Relaxed structures: I4/mcm Fe2B(001) on F-43m BeSe(100)

1 cell of Fe2B(001) on 2 of BeSe(100), with [100] along [001]; the film is strained by +1.5% and +1.5% in the plane and −1.6% along its normal. The learned potential PET-MAD placed the film on the substrate, for up to three pairs of terminations. DFT then relaxed up to 6 Å on each side of the interface, with the rest of the substrate held and the rest of the film rigid, and the same atoms of each slab alone.

The slab of F-43m BeSe(100) alone (14 Be and 14 Se atoms), relaxed in r2SCAN+rVV10:
28
Lattice="3.6455 3.6455 0 -3.6455 3.6455 0 0 0 32" pbc="T T F"
Se -1.826 3.645 6.86
Be -3.177 3.644 8.408
Be -0.479 3.645 8.41
Se 0.001 1.821 9.565
Se -0.004 5.468 9.566
Be 1.821 1.847 10.866
Be 1.821 5.441 10.861
Se -1.822 3.642 12.133
Se 1.824 3.645 12.156
Be 0 0 13.424
Be 0 3.646 13.424
Se 0 1.823 14.712
Se 0 5.468 14.712
Be -1.823 1.823 16.001
Be 1.823 1.823 16.001
Se -1.823 3.646 17.29
Se 1.823 3.646 17.29
Be 0 0 18.579
Be 0 3.646 18.579
Se -0.001 1.823 19.871
Se -0.001 5.469 19.851
Be -1.798 5.471 21.143
Be 1.796 5.471 21.143
Se -1.825 3.648 22.448
Se 1.821 3.648 22.448
Be -0.002 0.469 23.622
Be -0.002 3.184 23.622
Se -0.003 1.827 25.157

The strained slab of I4/mcm Fe2B(001) alone (12 B and 24 Fe atoms), relaxed in r2SCAN+rVV10:
36
Lattice="3.6455 3.6455 0 -3.6455 3.6455 0 0 0 25.6" pbc="T T F"
B -0.007 5.471 6.88
Fe -1.831 2.402 7.578
Fe 0.57 3.65 7.577
Fe 3.061 3.646 7.578
Fe -1.828 4.894 7.577
B -0.007 1.825 8.642
B -0.007 5.471 8.704
Fe 1.811 2.429 9.671
Fe -0.611 3.643 9.671
Fe -3.048 3.653 9.671
Fe 1.821 4.867 9.671
B -0.007 1.825 10.69
B -0.007 5.471 10.706
Fe -1.831 2.427 11.756
Fe 0.594 3.649 11.756
Fe 3.037 3.647 11.756
Fe -1.828 4.869 11.756
B -0.007 1.825 12.8
B -0.007 5.471 12.8
Fe 1.816 2.43 13.839
Fe -3.047 3.648 13.839
Fe -0.612 3.648 13.839
Fe 1.816 4.866 13.839
B -0.007 1.825 14.879
B -0.007 5.471 14.879
Fe -1.83 2.43 15.918
Fe 0.598 3.648 15.918
Fe 3.034 3.648 15.918
Fe -1.83 4.866 15.918
B -0.007 1.825 16.958
B -0.007 5.471 16.958
Fe 1.816 2.43 17.997
Fe -3.047 3.648 17.997
Fe -0.612 3.648 17.997
Fe 1.816 4.866 17.997
B -0.007 1.825 19.036

The interface (12 B, 14 Be, 24 Fe and 14 Se atoms), relaxed in r2SCAN+rVV10:
64
Lattice="3.6455 3.6455 0 -3.6455 3.6455 0 0 0 43.2" pbc="T T F"
Se -1.821 3.479 7.026
Se 1.823 3.814 7.025
Be -1.81 5.47 6.95
Be -3.644 3.646 8.362
Be 0.001 3.641 8.364
Se 0.007 1.82 9.671
Se -0.006 5.467 9.668
Be -1.823 1.823 10.947
Be 1.823 1.823 10.956
Se -1.823 3.646 12.23
Se 1.823 3.646 12.23
Be 0 0 13.519
Be 0 3.646 13.519
Se 0 1.823 14.808
Se 0 5.468 14.808
Be -1.823 1.823 16.097
Be 1.823 1.823 16.097
Se -1.823 3.646 17.386
Se 1.823 3.646 17.386
Be -3.639 3.639 18.665
Be -0.008 3.655 18.666
Se -0.014 1.823 19.936
Se 0.009 5.471 19.966
Be 1.795 1.826 21.2
Be -1.797 1.817 21.26
Se -1.873 3.677 22.424
Se 1.849 3.574 22.648
Be -0.061 4.209 23.598
Fe -1.882 3.664 24.822
Fe 1.927 4.954 24.838
Fe -0.515 6.229 24.756
Fe 0.663 2.374 24.86
B 0.006 4.313 25.661
B 0.031 0.655 25.977
Fe -0.566 2.531 26.898
Fe 1.809 3.712 26.896
Fe -1.752 4.904 26.887
Fe 0.617 6.083 26.893
B 0.032 0.66 27.903
B 0.032 4.31 28.02
Fe 0.638 2.473 28.984
Fe -1.8 3.705 28.987
Fe 1.866 4.915 28.986
Fe -0.571 6.141 28.986
B 0.032 0.66 30.029
B 0.032 4.305 30.029
Fe -0.573 2.483 31.068
Fe 1.854 3.7 31.068
Fe -1.791 4.91 31.068
Fe 0.637 6.128 31.068
B 0.032 0.66 32.108
B 0.032 4.305 32.108
Fe 0.637 2.483 33.147
Fe -1.791 3.701 33.147
Fe 1.854 4.91 33.147
Fe -0.573 6.128 33.147
B 0.032 0.66 34.186
B 0.032 4.305 34.186
Fe -0.573 2.483 35.226
Fe 1.854 3.7 35.226
Fe -1.791 4.91 35.226
Fe 0.637 6.128 35.226
B 0.032 0.66 36.265
B 0.032 4.305 36.265

The slab of F-43m BeSe(100) alone (14 Be and 14 Se atoms), relaxed in r2SCAN+rVV10:
28
Lattice="3.6455 3.6455 0 -3.6455 3.6455 0 0 0 28.8" pbc="T T F"
Se -1.821 3.479 6.64
Se 1.823 3.814 6.64
Be -1.81 5.47 6.565
Be -3.644 3.646 7.976
Be 0.001 3.641 7.979
Se 0.007 1.82 9.286
Se -0.006 5.467 9.282
Be -1.823 1.823 10.561
Be 1.823 1.823 10.571
Se -1.823 3.646 11.845
Se 1.823 3.646 11.845
Be 0 0 13.134
Be 0 3.646 13.134
Se 0 1.823 14.423
Se 0 5.468 14.423
Be -1.823 1.823 15.712
Be 1.823 1.823 15.712
Se -1.823 3.646 17.001
Se 1.823 3.646 17.001
Be -0.001 0.002 18.287
Be 0 3.648 18.274
Se -0.001 1.833 19.562
Se 0 5.462 19.563
Be -1.822 1.825 20.875
Be 1.821 1.826 20.872
Se -1.993 3.648 22.204
Se 1.991 3.646 22.205
Be -0.001 3.658 22.235

The strained slab of I4/mcm Fe2B(001) alone (12 B and 24 Fe atoms), relaxed in r2SCAN+rVV10:
36
Lattice="3.6455 3.6455 0 -3.6455 3.6455 0 0 0 25.6" pbc="T T F"
Fe 0.599 2.485 7.071
Fe -1.792 3.739 7.071
Fe 1.853 4.877 7.071
Fe -0.539 6.131 7.071
B 0.03 0.662 8.121
B 0.03 4.308 8.121
Fe -0.572 2.485 9.151
Fe 1.853 3.706 9.151
Fe -1.792 4.91 9.151
Fe 0.632 6.131 9.151
B 0.03 0.662 10.176
B 0.03 4.308 10.176
Fe 0.631 2.485 11.237
Fe -1.792 3.708 11.237
Fe 1.853 4.908 11.237
Fe -0.57 6.131 11.237
B 0.03 0.662 12.28
B 0.03 4.308 12.28
Fe -0.575 2.485 13.32
Fe 1.853 3.703 13.32
Fe -1.792 4.913 13.32
Fe 0.635 6.131 13.32
B 0.03 0.662 14.359
B 0.03 4.308 14.359
Fe 0.635 2.485 15.399
Fe -1.792 3.703 15.399
Fe 1.853 4.913 15.399
Fe -0.575 6.131 15.399
B 0.03 0.662 16.438
B 0.03 4.308 16.438
Fe -0.575 2.485 17.477
Fe 1.853 3.703 17.477
Fe -1.792 4.913 17.477
Fe 0.635 6.131 17.477
B 0.03 0.662 18.517
B 0.03 4.308 18.517

The interface (12 B, 14 Be, 24 Fe and 14 Se atoms), relaxed in r2SCAN+rVV10:
64
Lattice="3.6455 3.6455 0 -3.6455 3.6455 0 0 0 44.8" pbc="T T F"
Se -1.826 3.645 7.028
Be -3.177 3.644 8.576
Be -0.479 3.645 8.578
Se 0.001 1.821 9.733
Se -0.004 5.468 9.734
Be 1.821 1.847 11.034
Be 1.821 5.441 11.029
Se -1.822 3.642 12.301
Se 1.824 3.645 12.324
Be 0 0 13.591
Be 0 3.646 13.591
Se 0 1.823 14.88
Se 0 5.468 14.88
Be -1.823 1.823 16.169
Be 1.823 1.823 16.169
Se -1.823 3.646 17.458
Se 1.823 3.646 17.458
Be 0 0 18.747
Be 0 3.646 18.747
Se 0.007 1.818 20.018
Se -0.017 5.467 20.053
Be -1.795 1.804 21.288
Be 1.782 1.819 21.351
Se -1.865 3.577 22.605
Se 1.766 3.69 22.627
Be -0.095 7.071 23.927
Be -0.153 3.812 24.012
Se 0.46 1.792 24.767
Fe -1.113 5.178 26.129
Fe 0.025 0.081 26.342
Fe 1.066 3.838 26.282
Fe -1.273 2.572 26.353
B 0.576 5.626 27.417
B 0.562 1.95 27.505
Fe -1.254 1.352 28.407
Fe 2.381 2.565 28.361
Fe -2.444 3.804 28.405
Fe -0.03 3.796 28.389
B 0.563 5.622 29.422
B 0.568 1.975 29.456
Fe -0.042 0.15 30.487
Fe -1.262 2.588 30.492
Fe 1.167 3.804 30.494
Fe -1.253 5.029 30.486
B 0.566 1.976 31.537
B 0.566 5.621 31.537
Fe -1.257 1.371 32.576
Fe 2.388 2.581 32.576
Fe -2.475 3.799 32.576
Fe -0.039 3.799 32.576
B 0.566 1.976 33.615
B 0.566 5.621 33.615
Fe -0.039 0.153 34.655
Fe -1.257 2.581 34.655
Fe 1.171 3.799 34.655
Fe -1.257 5.016 34.655
B 0.566 1.976 35.694
B 0.566 5.621 35.694
Fe -1.257 1.371 36.734
Fe 2.388 2.581 36.734
Fe -2.475 3.799 36.734
Fe -0.039 3.799 36.734
B 0.566 1.976 37.773
B 0.566 5.621 37.773
